Relaxed structures from a DFT study of Cr on Al's site in In3AlAs4 (P-43m)

They can include metastable forms and reference structures, such as a clean host or a free molecule. Learned potentials proposed many of the starting structures, and made any amorphous part.

A periodic cell (Al5As24CrIn18, net moment 3 μB), relaxed in HSE06:
48
Lattice="-5.9727 -5.9727 5.9727 -5.9727 5.9727 5.9727 -5.9727 0 -11.9455" pbc="T T T"
As -7.396 1.424 -7.418
In -8.947 -2.999 -5.986
Al -5.967 0.003 -5.978
In -8.927 2.993 -5.991
As -10.517 -4.579 -4.591
As -7.409 -1.426 -4.553
As -10.512 1.465 -4.553
As -4.539 1.438 -4.539
In -11.933 -3.017 -3.018
In -5.979 -2.979 -2.993
In -14.861 0.001 -3.044
In -8.967 0.011 -3
In -2.999 0.001 -2.975
In -11.95 3.034 -3.013
As -16.388 -1.389 -1.475
As -10.516 -1.439 -1.452
As -13.355 1.447 -1.458
As -4.562 -1.425 -1.427
As -7.406 1.432 -1.436
As -10.503 4.552 -1.436
In -8.962 -2.979 -0.003
Al -11.935 0.01 -0.016
Al -5.987 0.005 0.015
In -8.958 2.987 -0.002
As -13.357 -1.424 1.424
As -10.51 1.433 1.434
As -7.415 4.553 1.437
As -7.406 -1.443 1.452
As -1.526 -1.377 1.474
As -4.566 1.446 1.452
In -11.94 -2.978 2.99
In -5.986 -3.019 3.018
In -14.921 -0.002 2.972
In -8.953 0.011 2.997
In -3.06 0.005 3.042
In -5.966 3.032 3.007
As -13.383 1.439 4.535
As -7.407 1.466 4.55
As -7.413 -4.574 4.595
As -10.517 -1.419 4.551
As -4.575 -1.447 4.575
In -8.98 -2.993 5.98
Al -11.956 0.009 5.978
Al -5.975 0.022 5.973
In -8.986 2.999 5.987
Cr -5.973 5.871 5.966
As -7.373 -1.449 7.369
As -10.52 1.427 7.418

A periodic cell (Al5As24CrIn18, charge -1, net moment 4 μB), relaxed in HSE06:
48
Lattice="-5.9727 -5.9727 5.9727 -5.9727 5.9727 5.9727 -5.9727 0 -11.9455" pbc="T T T"
As -7.431 1.431 -7.418
Al -5.995 0.006 -6.003
In -8.965 3.026 -6.013
In -8.97 -3.035 -5.94
As -7.411 -1.427 -4.557
As -10.525 1.472 -4.555
As -4.58 1.455 -4.588
As -10.453 -4.592 -4.47
In -3.042 0.016 -3.052
In -11.909 -3.024 -2.994
In -5.977 -2.971 -2.987
In -14.864 -0.035 -3.038
In -8.977 0.014 -3.016
In -11.982 3.024 -2.994
As -7.41 1.431 -1.451
As -10.521 -1.412 -1.438
As -4.544 -1.422 -1.442
As -13.367 1.428 -1.438
As -10.509 4.54 -1.426
In -8.961 -2.958 -0.003
Al -11.946 0.01 0.01
Al -5.976 0.008 -0.01
In -8.96 2.978 -0.003
As -13.376 -1.422 1.44
As -7.4 -1.416 1.436
As -10.508 1.432 1.448
As -4.553 1.426 1.433
As -7.412 4.539 1.425
As -1.489 -1.379 1.489
In -11.942 -2.971 2.985
In -6.009 -3.025 2.991
In -14.878 0.016 3.049
In -8.942 0.015 3.013
In -3.058 -0.035 3.036
In -5.935 3.022 2.988
As -7.469 -4.592 4.469
As -4.583 -1.478 4.582
As -10.511 -1.423 4.555
As -13.34 1.455 4.586
As -7.394 1.472 4.552
In -8.951 -3.033 5.934
Cr -5.975 -5.967 5.973
Al -11.927 0.007 6.002
Al -5.976 0.007 5.974
In -8.952 3.028 6.008
As -7.367 -1.479 7.364
As -10.488 1.433 7.415
As -10.459 -1.381 10.456

A periodic cell (Al5As24CrIn18, charge -2, net moment 5 μB), relaxed in HSE06:
48
Lattice="-5.9727 -5.9727 5.9727 -5.9727 5.9727 5.9727 -5.9727 0 -11.9455" pbc="T T T"
As -7.388 1.405 -7.447
Al -5.959 0.01 -6.009
In -8.955 2.966 -6.045
In -8.966 -2.982 -5.923
As -4.553 1.447 -4.569
As -10.486 -4.509 -4.508
As -7.376 -1.397 -4.545
As -10.521 1.45 -4.547
In -11.897 -2.978 -2.99
In -5.972 -2.964 -2.971
In -14.936 -0.076 -2.971
In -8.971 0.014 -3.004
In -2.98 0.052 -2.993
In -12.016 2.967 -2.978
As -10.512 4.528 -1.453
As -10.524 -1.385 -1.405
As -4.512 -1.433 -1.434
As -13.405 1.406 -1.4
As -7.403 1.444 -1.449
In -8.961 -2.954 -0.001
Al -11.969 0.013 0.034
Al -5.953 0.013 -0.034
In -8.962 2.993 -0.003
As -13.407 -1.436 1.431
As -7.397 -1.385 1.404
As -10.517 1.444 1.448
As -4.513 1.407 1.397
As -7.41 4.524 1.451
In -11.948 -2.964 2.97
In -6.02 -2.977 2.986
In -2.984 -0.077 2.967
In -8.95 0.013 3.002
In -14.938 0.052 2.989
In -5.902 2.967 2.976
As -7.429 -4.51 4.503
As -10.545 -1.397 4.546
As -7.399 1.45 4.544
As -4.534 4.509 4.53
As -4.557 -1.441 4.556
As -13.368 1.447 4.569
In -8.952 -2.983 5.917
Cr -5.976 -5.953 5.974
Al -11.965 0.009 6.01
Al -5.975 -0.004 5.972
In -8.966 2.966 6.04
As -7.39 -1.443 7.387
As -10.532 1.404 7.443
As -7.414 4.504 7.415

A periodic cell (Al5As24CrIn18, charge +3), relaxed in HSE06:
48
Lattice="-5.9727 -5.9727 5.9727 -5.9727 5.9727 5.9727 -5.9727 0 -11.9455" pbc="T T T"
As -7.276 -1.309 -10.621
In -8.973 0.049 -8.933
As -10.502 -1.446 -7.402
As -7.402 1.44 -7.393
In -8.93 -2.979 -6
Al -5.988 -0.002 -5.938
In -8.953 2.976 -5.921
As -10.616 -4.623 -4.635
As -7.412 -1.447 -4.521
As -10.517 1.419 -4.55
As -4.546 1.444 -4.532
In -11.987 -2.969 -2.975
In -8.94 0.005 -2.973
In -3.024 -0.033 -2.999
In -11.867 2.967 -2.958
In -5.991 2.988 -2.993
As -10.492 -1.449 -1.454
As -4.552 -1.411 -1.4
As -13.378 1.431 -1.444
As -7.401 1.44 -1.426
As -10.522 4.579 -1.421
In -8.962 -3.003 -0.003
Al -11.914 0 -0.029
Al -6.008 -0.004 0.026
In -8.957 2.98 -0.003
As -13.368 -1.406 1.399
As -10.513 1.44 1.421
As -4.548 1.433 1.442
As -7.4 4.583 1.422
As -7.427 -1.454 1.452
In -5.933 -2.97 2.972
In -14.901 -0.033 2.997
In -8.979 0.002 2.97
In -11.928 2.985 2.986
In -6.049 2.972 2.953
As -10.511 -1.444 4.521
As -13.375 1.446 4.526
As -7.398 1.419 4.543
As -7.305 -4.627 4.641
Al -11.935 0.001 5.936
In -8.966 2.968 5.917
Cr -5.978 -5.959 5.979
In -8.993 -2.978 5.998
Al -5.969 -0.007 5.967
As -7.413 -1.439 7.395
As -10.52 1.435 7.398
In -8.941 0.045 8.924
As -10.653 -1.296 10.627

A periodic cell (Al5As24CrIn18, charge +2, net moment 1 μB), relaxed in HSE06:
48
Lattice="-5.9727 -5.9727 5.9727 -5.9727 5.9727 5.9727 -5.9727 0 -11.9455" pbc="T T T"
As -7.374 -1.386 -10.533
As -10.508 -1.429 -7.4
As -7.397 1.438 -7.405
In -8.94 -2.976 -5.986
Al -5.976 -0.002 -5.954
In -8.955 2.972 -5.955
As -10.542 -4.552 -4.572
As -7.4 -1.436 -4.529
As -10.513 1.421 -4.55
As -4.535 1.437 -4.539
In -11.962 -2.973 -2.986
In -14.913 0.021 -2.994
In -8.957 -0.006 -2.989
In -2.993 -0.004 -2.987
In -11.901 2.971 -2.984
In -5.978 2.98 -3
As -10.507 -1.437 -1.436
As -4.544 -1.412 -1.415
As -13.372 1.445 -1.437
As -7.404 1.432 -1.442
As -10.512 4.563 -1.426
In -8.959 -2.992 -0.004
Al -11.929 0.007 -0.01
Al -5.993 0.008 0.01
In -8.959 2.959 -0.004
As -13.374 -1.413 1.416
As -7.413 -1.439 1.433
As -10.511 1.431 1.438
As -4.55 1.448 1.436
As -7.412 4.563 1.423
In -5.957 -2.973 2.984
In -14.93 -0.004 2.981
In -8.961 -0.006 2.989
In -3.008 0.022 2.991
In -11.939 2.979 2.995
In -6.014 2.981 2.981
As -10.518 -1.434 4.53
As -13.384 1.434 4.531
As -7.4 1.422 4.545
As -7.378 -4.554 4.567
In -8.969 2.963 5.947
Cr -5.981 -5.964 5.979
In -8.977 -2.978 5.982
Al -11.948 -0.002 5.953
Al -5.973 -0.003 5.972
As -7.413 -1.427 7.399
As -10.525 1.435 7.407
As -10.555 -1.375 10.541

A periodic cell (Al5As24CrIn18, charge +1, net moment 2 μB), relaxed in DD-RSH-CAM:
48
Lattice="-5.9727 -5.9727 5.9727 -5.9727 5.9727 5.9727 -5.9727 0 -11.9455" pbc="T T T"
As -7.404 1.436 -7.405
In -8.931 -2.963 -6
Al -5.974 0.007 -5.977
In -8.965 2.99 -5.975
Cr -11.969 -5.943 -5.941
As -4.548 1.436 -4.551
As -10.48 -4.516 -4.518
As -7.395 -1.421 -4.544
As -10.508 1.427 -4.549
In -11.963 -2.967 -2.977
In -8.954 -0.001 -2.985
In -3.011 -0.026 -3.011
In -11.911 2.972 -2.976
As -10.513 -1.424 -1.427
As -4.553 -1.428 -1.427
As -13.38 1.423 -1.435
As -7.397 1.43 -1.433
As -10.515 4.55 -1.425
In -8.961 -2.988 -0.004
Al -11.944 0.005 0.001
Al -5.974 0.009 0.001
In -8.957 2.979 -0.003
As -13.369 -1.433 1.418
As -7.408 -1.423 1.42
As -10.518 1.431 1.428
As -4.545 1.433 1.432
As -7.399 4.546 1.424
In -11.945 -2.985 2.987
In -5.954 -2.962 2.964
In -14.9 -0.028 3.002
In -8.965 -0.002 2.981
In -2.998 0.015 2.998
In -11.944 2.986 2.98
In -5.98 2.994 2.984
As -7.421 -4.526 4.511
As -10.518 -1.425 4.542
As -4.55 -1.426 4.549
As -13.37 1.437 4.546
As -7.398 1.429 4.534
In -8.972 2.965 5.944
In -8.973 -2.976 5.985
Al -11.947 0 5.969
Al -5.977 0.01 5.975
As -7.403 -1.424 7.396
As -10.522 1.423 7.409
As -7.43 4.512 7.421
In -8.958 -0.004 8.951
As -10.54 -1.4 10.539

A periodic cell (Al5As24CrIn18, net moment 3 μB), relaxed in DD-RSH-CAM:
48
Lattice="-5.9727 -5.9727 5.9727 -5.9727 5.9727 5.9727 -5.9727 0 -11.9455" pbc="T T T"
As -7.39 1.42 -7.415
In -8.946 -2.999 -5.983
Al -5.965 0.002 -5.977
In -8.923 2.99 -5.99
As -10.519 -4.573 -4.585
As -7.405 -1.423 -4.555
As -10.514 1.463 -4.555
As -4.543 1.436 -4.542
In -14.851 0.005 -3.055
In -11.93 -3.013 -3.013
In -5.978 -2.979 -2.993
In -8.967 0.01 -3
In -2.999 0.004 -2.976
In -11.949 3.032 -3.008
As -16.374 -1.398 -1.494
As -13.352 1.443 -1.452
As -10.518 -1.433 -1.446
As -4.564 -1.422 -1.426
As -7.404 1.429 -1.434
As -10.504 4.555 -1.433
In -8.962 -2.979 -0.003
Al -11.935 0.01 -0.013
Al -5.987 0.005 0.012
In -8.958 2.986 -0.002
As -13.356 -1.421 1.423
As -7.404 -1.438 1.446
As -10.513 1.431 1.432
As -4.569 1.441 1.446
As -7.414 4.556 1.434
As -1.539 -1.384 1.493
In -11.94 -2.978 2.99
In -5.989 -3.015 3.013
In -14.922 0.002 2.973
In -8.953 0.01 2.997
In -5.967 3.028 3
In -3.069 0.009 3.053
As -13.379 1.437 4.539
As -7.413 -4.567 4.591
As -10.521 -1.415 4.553
As -4.582 -1.448 4.581
As -7.405 1.464 4.552
In -8.982 -2.991 5.979
Al -11.957 0.008 5.978
Al -5.975 0.026 5.973
In -8.989 2.997 5.987
Cr -5.973 5.857 5.965
As -7.365 -1.449 7.363
As -10.525 1.424 7.415

A periodic cell (Al5As24CrIn18, charge -1, net moment 4 μB), relaxed in DD-RSH-CAM:
48
Lattice="-5.9727 -5.9727 5.9727 -5.9727 5.9727 5.9727 -5.9727 0 -11.9455" pbc="T T T"
As -7.424 1.427 -7.418
Al -5.993 0.005 -6.005
In -8.959 3.019 -6.012
In -8.963 -3.027 -5.938
As -7.403 -1.42 -4.557
As -10.527 1.469 -4.556
As -4.586 1.455 -4.594
As -10.439 -4.575 -4.457
In -3.048 0.015 -3.058
In -11.906 -3.016 -2.987
In -5.977 -2.972 -2.988
In -14.858 -0.034 -3.043
In -8.977 0.014 -3.016
In -11.984 3.016 -2.988
As -10.522 -1.405 -1.43
As -4.546 -1.421 -1.44
As -13.365 1.422 -1.43
As -7.408 1.428 -1.449
As -10.51 4.54 -1.424
In -8.961 -2.957 -0.003
Al -11.947 0.01 0.014
Al -5.975 0.008 -0.014
In -8.96 2.975 -0.003
As -13.374 -1.422 1.439
As -7.399 -1.408 1.429
As -10.51 1.429 1.447
As -4.554 1.421 1.426
As -7.41 4.539 1.423
As -1.501 -1.397 1.502
In -11.942 -2.972 2.986
In -6.011 -3.016 2.984
In -8.942 0.014 3.013
In -3.064 -0.035 3.041
In -5.934 3.015 2.983
In -14.872 0.015 3.055
As -7.481 -4.575 4.455
As -4.588 -1.476 4.587
As -10.518 -1.417 4.555
As -13.335 1.455 4.591
As -7.392 1.469 4.554
In -8.958 -3.026 5.932
Cr -5.975 -5.966 5.973
Al -11.93 0.006 6.004
Al -5.976 0.009 5.974
In -8.958 3.02 6.008
As -7.362 -1.478 7.359
As -10.494 1.428 7.414
As -10.447 -1.397 10.443

A periodic cell (Al5As24CrIn18, charge -2, net moment 5 μB), relaxed in DD-RSH-CAM:
48
Lattice="-5.9727 -5.9727 5.9727 -5.9727 5.9727 5.9727 -5.9727 0 -11.9455" pbc="T T T"
As -7.384 1.401 -7.446
Al -5.957 0.009 -6.012
In -8.952 2.963 -6.047
In -8.962 -2.977 -5.922
As -4.558 1.445 -4.574
As -10.479 -4.501 -4.5
As -7.37 -1.392 -4.548
As -10.523 1.448 -4.549
In -11.896 -2.973 -2.985
In -5.972 -2.964 -2.972
In -14.932 -0.078 -2.973
In -8.971 0.012 -3.004
In -2.984 0.053 -2.997
In -12.017 2.962 -2.975
As -10.513 4.529 -1.453
As -10.526 -1.379 -1.399
As -4.513 -1.432 -1.433
As -13.404 1.401 -1.394
As -7.401 1.44 -1.448
In -8.961 -2.954 -0.001
Al -11.97 0.013 0.038
Al -5.952 0.013 -0.038
In -8.962 2.992 -0.003
As -13.406 -1.435 1.431
As -7.395 -1.379 1.397
As -10.519 1.441 1.447
As -4.514 1.402 1.392
As -7.409 4.524 1.45
In -11.947 -2.965 2.971
In -6.021 -2.971 2.981
In -2.987 -0.079 2.97
In -8.95 0.012 3.002
In -14.934 0.053 2.992
In -5.9 2.963 2.972
As -7.437 -4.501 4.495
As -10.55 -1.391 4.548
As -7.397 1.449 4.546
As -4.529 4.502 4.524
As -4.562 -1.438 4.561
As -13.363 1.445 4.574
In -8.956 -2.979 5.915
Cr -5.976 -5.951 5.974
Al -11.967 0.008 6.013
Al -5.975 -0.001 5.972
In -8.97 2.962 6.041
As -7.386 -1.441 7.383
As -10.536 1.4 7.443
As -7.42 4.496 7.421

A periodic cell (Al5As24CrIn18, charge +3), relaxed in DD-RSH-CAM:
48
Lattice="-5.9727 -5.9727 5.9727 -5.9727 5.9727 5.9727 -5.9727 0 -11.9455" pbc="T T T"
As -10.521 -1.45 -7.393
As -7.386 1.414 -7.443
In -8.912 -2.966 -6.003
Al -5.978 0.002 -5.984
In -8.914 2.946 -5.958
As -10.474 -4.625 -4.623
As -10.501 1.419 -4.566
As -4.546 1.433 -4.573
As -7.388 -1.414 -4.529
In -11.879 3.031 -3.051
In -11.934 -3.018 -3.03
In -14.852 0.042 -3.004
In -8.946 -0.009 -2.965
In -3.063 -0.047 -3.016
In -5.967 2.951 -2.998
As -10.509 -1.459 -1.464
As -13.337 1.483 -1.469
As -4.593 -1.406 -1.388
As -7.402 1.435 -1.419
As -10.515 4.569 -1.443
As -16.513 -1.292 -1.271
Al -11.904 0.017 -0.059
In -8.956 -2.981 -0.005
In -8.958 2.988 -0.004
Al -6.015 0.018 0.057
As -1.431 -1.329 1.305
As -13.327 -1.407 1.382
As -10.517 1.437 1.417
As -7.399 4.566 1.444
As -7.41 -1.458 1.461
As -4.591 1.482 1.472
In -5.974 -3.011 3.018
In -14.855 -0.047 3.009
In -8.976 -0.011 2.961
In -3.062 0.045 2.998
In -11.949 2.957 2.992
In -6.029 3.036 3.053
As -10.533 -1.416 4.526
As -7.445 -4.617 4.608
As -13.368 1.431 4.563
As -7.418 1.422 4.562
In -9.01 2.946 5.946
Cr -5.996 -5.915 5.989
In -9.008 -2.976 6
Al -11.942 -0.001 5.979
Al -5.977 -0.011 5.971
As -7.401 -1.451 7.389
As -10.533 1.404 7.443

A periodic cell (Al5As24CrIn18, charge +2, net moment 1 μB), relaxed in DD-RSH-CAM:
48
Lattice="-5.9727 -5.9727 5.9727 -5.9727 5.9727 5.9727 -5.9727 0 -11.9455" pbc="T T T"
Cr -5.992 0.018 -11.922
As -10.519 -1.422 -7.395
As -7.396 1.431 -7.405
In -8.928 -2.963 -5.994
Al -5.969 0.001 -5.962
In -8.959 2.974 -5.969
As -10.515 1.422 -4.554
As -10.503 -4.515 -4.541
As -7.39 -1.423 -4.534
As -4.539 1.434 -4.546
In -11.965 -2.968 -2.978
In -14.919 0.002 -2.992
In -8.963 -0.003 -2.993
In -2.994 -0.007 -2.992
In -11.902 2.962 -2.973
In -5.975 2.981 -2.998
As -10.514 -1.426 -1.428
As -4.546 -1.416 -1.418
As -13.374 1.431 -1.429
As -7.401 1.431 -1.444
As -10.514 4.56 -1.424
In -8.96 -2.991 -0.004
Al -11.931 0.006 0.005
Al -5.988 0.009 -0.003
In -8.957 2.963 -0.004
As -13.373 -1.42 1.414
As -7.409 -1.425 1.42
As -1.442 -1.439 1.442
As -10.511 1.431 1.438
As -4.548 1.439 1.426
As -7.406 4.557 1.422
In -5.954 -2.964 2.969
In -14.923 -0.01 2.985
In -8.956 -0.003 2.993
In -3.007 0.012 2.993
In -11.941 2.979 2.992
In -5.997 2.981 2.978
As -7.403 -4.523 4.532
As -10.524 -1.425 4.537
As -13.38 1.433 4.539
As -7.393 1.425 4.544
In -8.977 2.953 5.946
In -8.978 -2.973 5.981
Al -11.955 -0.003 5.957
Al -5.975 0.004 5.974
As -7.405 -1.419 7.394
As -10.531 1.422 7.408
As -10.538 -1.395 10.532

A periodic cell (Al5As24CrIn18, charge +1, atomic moments summing to 2.1 μB), relaxed in r2SCAN+rVV10:
48
Lattice="-5.9727 -5.9727 5.9727 -5.9727 5.9727 5.9727 -5.9727 0 -11.9455" pbc="T T T"
As -7.406 1.441 -7.411
Cr -11.952 -5.96 -5.964
In -8.945 -2.976 -5.992
Al -5.976 0.012 -5.972
In -8.962 2.987 -5.955
As -10.523 -4.549 -4.555
As -7.399 -1.428 -4.548
As -10.515 1.426 -4.542
As -4.538 1.434 -4.547
In -11.953 -2.972 -2.983
In -5.971 -2.985 -2.991
In -8.951 -0.004 -2.989
In -2.999 -0.018 -2.996
In -11.92 2.985 -2.984
In -5.971 2.984 -2.989
As -10.509 -1.424 -1.429
As -4.55 -1.423 -1.422
As -13.375 1.434 -1.433
As -7.4 1.432 -1.435
As -10.518 4.554 -1.426
In -8.957 -2.99 -0.007
Al -11.941 0.006 0.001
Al -5.978 0.012 0.005
In -8.961 2.978 -0.004
As -13.367 -1.427 1.426
As -7.405 -1.431 1.424
As -1.421 -1.417 1.418
As -10.515 1.432 1.433
As -4.541 1.44 1.439
As -7.407 4.551 1.421
In -5.96 -2.974 2.975
In -14.919 -0.018 2.99
In -8.961 -0.005 2.978
In -2.996 0.007 2.996
In -6.001 2.992 2.984
As -7.391 -4.552 4.55
As -10.518 -1.425 4.537
As -13.376 1.433 4.536
As -7.405 1.426 4.54
As -4.552 -1.431 4.551
In -8.97 -2.979 5.979
Al -11.948 0.004 5.966
Al -5.982 0.003 5.98
In -8.96 2.981 5.953
As -7.412 -1.431 7.406
As -10.521 1.434 7.403
In -8.957 0.018 8.952
As -10.538 -1.404 10.538
